Relaxed structures from a DFT study of a free-standing 0.81 nm diameter [110] nanowire of Rh (Fm-3m); 10 atoms per repeat

They can include metastable forms, forms that only their symmetry keeps from distorting, and reference structures, such as a clean host or a free molecule. Many lattices were held, and may come from another functional.

A wire (10 Rh atoms), relaxed in PBEsol:
10
Lattice="2.6902 0 0 0 18 0 0 -9 15.5885" pbc="T F F"
Rh 0 4.867 5.647
Rh 1.345 2.674 5.702
Rh 1.345 7.098 5.707
Rh 1.345 1.128 7.809
Rh 0 3.377 7.803
Rh 1.345 5.623 7.785
Rh 0 7.872 7.78
Rh 0 1.902 9.881
Rh 1.345 4.133 9.942
Rh 0 6.326 9.886

A wire (10 Rh atoms), relaxed in r2SCAN:
10
Lattice="2.6902 0 0 0 18 0 0 -9 15.5885" pbc="T F F"
Rh 0 4.859 5.625
Rh 1.345 2.657 5.669
Rh 1.345 7.111 5.698
Rh 1.345 1.093 7.811
Rh 0 3.365 7.798
Rh 1.345 5.635 7.791
Rh 0 7.907 7.777
Rh 0 1.889 9.891
Rh 0 6.343 9.92
Rh 1.345 4.141 9.963

A wire (10 Rh atoms, net moment 9.6 μB), relaxed in r2SCAN:
10
Lattice="2.6902 0 0 0 18 0 0 -9 15.5885" pbc="T F F"
Rh 0 4.869 5.591
Rh 1.345 2.61 5.685
Rh 1.345 7.144 5.684
Rh 1.345 1.084 7.775
Rh 0 3.36 7.827
Rh 1.345 5.64 7.761
Rh 0 7.916 7.814
Rh 0 1.856 9.905
Rh 0 6.39 9.903
Rh 1.345 4.131 9.997
